Relaxed point defects in MgHg2Cd2Te5 (I-4m2)

Each is one defect in a periodic cell, named by the atoms that it adds and removes. Nearby atoms may have rearranged, and its site needn't be the most stable one. Unless it was free, the lattice is the bulk crystal's, which may come from another functional.

One interstitial Ag atom (AgCd10Hg10Mg5Te25), relaxed in r2SCAN+rVV10 with the lattice free:
51
Lattice="9.2515 4.6265 -0.0013 4.6257 -9.253 0.001 -6.9374 -20.8169 -16.305" pbc="T T T"
Mg 2.319 -16.209 -16.299
Te -2.322 -23.144 -14.75
Te 2.313 -23.14 -14.744
Te 6.934 -23.146 -14.746
Te -2.299 -18.515 -14.748
Te 2.324 -18.524 -14.735
Cd -0.004 -23.115 -13.124
Cd 4.624 -23.139 -13.104
Cd 0.008 -18.604 -13.111
Cd 4.631 -18.554 -13.094
Cd -4.621 -18.509 -13.133
Te -0.001 -16.23 -11.528
Te 4.723 -16.202 -11.515
Te 4.53 -11.567 -11.518
Te 0.018 -20.855 -11.44
Te 4.618 -20.851 -11.449
Hg 2.488 -16.239 -9.887
Hg 6.757 -11.579 -9.881
Hg 6.984 -16.206 -9.758
Hg -2.294 -11.622 -9.776
Hg 2.266 -11.63 -9.76
Ag 0.003 -15.281 -8.802
Te 2.307 -18.517 -8.189
Te 6.931 -13.87 -8.177
Te 2.321 -9.282 -8.166
Te 2.411 -13.889 -8.087
Te 6.849 -9.249 -8.082
Hg 9.249 -13.822 -6.551
Hg -0.009 -9.238 -6.587
Hg 4.765 -13.965 -6.373
Hg 4.498 -9.27 -6.364
Hg 9.26 -9.168 -6.348
Te 4.623 -6.885 -4.863
Te 4.626 -11.607 -4.802
Te 9.252 -11.575 -4.817
Te 0.004 -7.024 -4.797
Te 9.253 -6.864 -4.812
Cd 2.34 -6.957 -3.201
Cd 11.566 -6.969 -3.181
Cd 6.914 -6.948 -3.214
Cd 2.319 -2.327 -3.185
Cd 6.93 -2.344 -3.186
Te 6.933 -9.254 -1.572
Te 2.311 -4.647 -1.561
Te 11.58 -4.643 -1.561
Te 6.932 -0.027 -1.557
Te 6.943 -4.652 -1.548
Mg 4.624 -4.643 -0.001
Mg 9.266 -4.634 -0.003
Mg 4.613 -0.012 -0.005
Mg 9.252 -0.015 -0.003

One interstitial Na atom (Cd16Hg16Mg8NaTe40), relaxed in r2SCAN+rVV10 with the lattice free:
81
Lattice="-9.2453 0 0 0 -9.2453 0 0 0 32.4811" pbc="T T T"
Te -4.59 -6.925 1.515
Te -0.032 -6.925 1.515
Te -4.59 -2.326 1.515
Te -0.032 -2.326 1.515
Cd -6.934 -6.829 3.078
Cd -6.934 -2.422 3.078
Cd -2.311 -6.949 3.198
Cd -2.311 -2.302 3.198
Te -6.934 -0.003 4.578
Te -6.934 -4.626 4.83
Te -2.311 -4.626 4.813
Te -2.311 -0.003 4.853
Hg -9.052 -0.003 6.353
Hg -4.815 -0.003 6.353
Hg -4.606 -4.626 6.467
Hg -0.016 -4.626 6.467
Te -4.616 -6.943 8.114
Te -0.006 -6.943 8.114
Te -4.616 -2.308 8.114
Te -0.006 -2.308 8.114
Na -2.311 -0.003 8.114
Hg -6.934 -6.953 9.762
Hg -6.934 -2.298 9.762
Hg -2.311 -6.744 9.876
Hg -2.311 -2.507 9.876
Te -6.934 -4.626 11.398
Te -6.934 -0.003 11.416
Te -2.311 -0.003 11.376
Te -2.311 -4.626 11.651
Cd -4.61 -0.003 13.03
Cd -0.012 -0.003 13.03
Cd -9.137 -4.626 13.151
Cd -4.73 -4.626 13.151
Te -9.233 -6.969 14.714
Te -4.634 -6.969 14.714
Te -9.233 -2.282 14.714
Te -4.634 -2.282 14.714
Mg -6.934 -6.963 16.3
Mg -2.311 -6.939 16.271
Mg -6.934 -2.288 16.3
Mg -2.311 -2.312 16.271
Te -6.934 -4.626 17.819
Te -2.311 -4.626 17.819
Te -2.311 -0.003 17.832
Te -6.934 -0.003 17.878
Cd -4.623 -4.626 19.464
Cd 0.001 -4.626 19.464
Cd -4.607 -0.003 19.494
Cd -0.015 -0.003 19.494
Te -4.615 -6.928 21.093
Te -0.007 -6.928 21.093
Te -4.615 -2.323 21.093
Te -0.007 -2.323 21.093
Hg -6.934 -6.929 22.72
Hg -2.311 -6.928 22.742
Hg -6.934 -2.322 22.72
Hg -2.311 -2.323 22.742
Te -6.934 -0.003 24.336
Te -6.934 -4.626 24.355
Te -2.311 -4.626 24.374
Te -2.311 -0.003 24.355
Hg -9.237 -4.626 25.99
Hg -4.63 -4.626 25.99
Hg -9.236 -0.003 25.967
Hg -4.631 -0.003 25.967
Te -9.236 -6.944 27.617
Te -4.631 -6.944 27.617
Te -9.236 -2.307 27.617
Te -4.631 -2.307 27.617
Cd -2.311 -6.952 29.216
Cd -6.934 -6.937 29.246
Cd -6.934 -2.315 29.246
Cd -2.311 -2.299 29.216
Te -2.311 -4.626 30.832
Te -6.934 -4.626 30.89
Te -6.934 -0.003 30.891
Te -2.311 -0.003 30.878
Mg -4.596 -4.626 32.41
Mg -0.026 -4.626 32.41
Mg -4.62 -0.003 32.438
Mg -0.002 -0.003 32.438

One interstitial O atom (Cd16Hg16Mg8OTe40), relaxed in r2SCAN+rVV10 with the lattice free:
81
Lattice="-9.2185 0 0 0 -9.1648 -0.0028 0 0.0109 32.614" pbc="T T T"
O -0.017 -2.263 0.309
Te -0.017 -6.99 1.293
Te -4.626 -2.25 1.542
Te -4.626 -6.851 1.605
Te -0.017 -2.782 2.262
Cd -7.072 -6.82 3.066
Cd -2.18 -6.82 3.066
Cd -6.693 -2.201 3.434
Cd -2.559 -2.201 3.434
Te -6.903 -9.013 4.9
Te -2.349 -9.013 4.9
Te -6.907 -4.621 4.887
Te -2.345 -4.621 4.887
Hg -0.017 -4.557 6.511
Hg -0.017 -0.08 6.477
Hg -4.626 -9.031 6.583
Hg -4.626 -4.725 6.569
Te -0.017 -6.889 8.116
Te -4.626 -2.288 8.071
Te -0.017 -2.295 8.183
Te -4.626 -6.865 8.338
Hg -6.87 -2.255 9.758
Hg -2.382 -2.255 9.758
Hg -7.038 -6.834 9.851
Hg -2.214 -6.834 9.851
Te -6.938 -9.159 11.452
Te -2.314 -9.159 11.452
Te -6.939 -4.527 11.456
Te -2.313 -4.527 11.456
Cd -4.626 -9.14 13.068
Cd -4.626 -4.573 13.07
Cd -0.017 -4.536 13.092
Cd -0.017 -0.009 13.089
Te -4.626 -6.856 14.727
Te -0.017 -6.856 14.71
Te -4.626 -2.273 14.718
Te -0.017 -2.271 14.768
Mg -6.937 -6.854 16.291
Mg -2.315 -6.854 16.291
Mg -6.914 -2.272 16.309
Mg -2.338 -2.272 16.309
Te -6.925 -9.142 17.877
Te -2.327 -9.142 17.877
Te -6.925 -4.567 17.879
Te -2.327 -4.567 17.879
Cd -4.626 -9.134 19.525
Cd -4.626 -4.575 19.528
Cd -0.017 -4.55 19.511
Cd -0.017 0.005 19.511
Te -0.017 -6.856 21.129
Te -4.626 -6.856 21.175
Te -4.626 -2.272 21.153
Te -0.017 -2.273 21.163
Hg -6.954 -6.859 22.789
Hg -2.298 -6.859 22.789
Hg -6.922 -2.272 22.8
Hg -2.329 -2.272 22.8
Te -6.945 -9.144 24.439
Te -2.306 -9.144 24.439
Te -6.943 -4.57 24.435
Te -2.309 -4.57 24.435
Hg -4.626 -9.103 26.042
Hg -4.626 -4.61 26.042
Hg -0.017 -4.533 26.087
Hg -0.017 -0.007 26.102
Te -4.626 -2.276 27.639
Te -4.626 -6.856 27.744
Te -0.017 -6.85 27.719
Te -0.017 -2.276 27.771
Cd -6.864 -2.277 29.327
Cd -2.388 -2.277 29.327
Cd -6.949 -6.864 29.36
Cd -2.303 -6.864 29.36
Te -6.89 -4.557 30.993
Te -2.362 -4.557 30.993
Te -6.905 0 30.989
Te -2.347 0 30.989
Mg -0.017 -4.193 32.426
Mg -0.017 -0.356 32.491
Mg -4.626 -9.08 32.57
Mg -4.626 -4.585 32.606

One interstitial H atom (Cd16HHg16Mg8Te40), relaxed in r2SCAN+rVV10 with the lattice free:
81
Lattice="-9.2368 0 0 0 -9.2091 0 0 0.0001 32.5044" pbc="T T T"
Mg -9.222 -0.004 0.01
Mg -9.222 -4.619 0.09
Te -4.604 -6.874 1.474
Te -4.604 -2.352 1.46
Te -9.222 -2.274 1.641
Te -9.222 -6.955 1.665
Cd -6.828 -6.986 3.198
Cd -2.38 -6.986 3.198
Cd -6.834 -2.3 3.18
Cd -2.374 -2.3 3.18
Te -6.979 -4.63 4.803
Te -2.229 -4.63 4.803
Te -6.423 -0.04 4.853
Te -2.785 -0.04 4.853
Hg -9.222 -0.068 5.179
Hg -4.604 -4.351 6.216
Hg -9.222 -4.285 6.536
H -9.222 -7.789 7.176
Hg -4.604 -0.081 7.198
Te -9.222 -1.918 7.981
Te -4.604 -6.72 8.121
Te -9.222 -6.57 8.336
Te -4.604 -2.53 8.36
Hg -7.152 -2.465 9.745
Hg -2.056 -2.465 9.745
Hg -6.759 -7.014 9.89
Hg -2.449 -7.014 9.89
Te -6.909 -0.114 11.424
Te -2.298 -0.114 11.424
Te -6.95 -4.656 11.481
Te -2.257 -4.656 11.481
Cd -9.222 -9.184 13.046
Cd -4.604 -4.556 13.063
Cd -4.604 -0.014 13.066
Cd -9.222 -4.627 13.161
Te -9.222 -6.943 14.75
Te -4.604 -6.898 14.671
Te -9.222 -2.279 14.712
Te -4.604 -2.294 14.734
Mg -6.889 -6.923 16.285
Mg -2.318 -6.923 16.285
Mg -6.922 -2.307 16.295
Mg -2.285 -2.307 16.295
Te -6.916 -4.618 17.844
Te -2.292 -4.618 17.844
Te -6.907 -0.007 17.858
Te -2.3 -0.007 17.858
Cd -9.222 -4.621 19.496
Cd -4.604 -4.611 19.482
Cd -9.222 0 19.495
Cd -4.604 -0.014 19.507
Te -9.222 -6.916 21.13
Te -4.604 -6.91 21.113
Te -9.222 -2.311 21.113
Te -4.604 -2.32 21.118
Hg -6.905 -6.915 22.762
Hg -2.303 -6.915 22.762
Hg -6.915 -2.316 22.755
Hg -2.292 -2.316 22.755
Te -6.911 -4.613 24.394
Te -2.296 -4.613 24.394
Te -6.891 -0.013 24.389
Te -2.316 -0.013 24.389
Hg -9.222 -4.614 26.019
Hg -4.604 -4.61 26.021
Hg -9.222 -0.011 25.968
Hg -4.604 -0.014 26.06
Te -9.222 -6.93 27.638
Te -9.222 -2.3 27.641
Te -4.604 -6.907 27.685
Te -4.604 -2.323 27.696
Cd -6.934 -6.919 29.277
Cd -2.273 -6.919 29.277
Cd -6.938 -2.313 29.285
Cd -2.27 -2.313 29.285
Te -6.974 -4.619 30.931
Te -2.233 -4.619 30.931
Te -6.93 -0.008 30.933
Te -2.278 -0.008 30.933
Mg -4.604 -4.615 32.369
Mg -4.604 -0.006 32.461
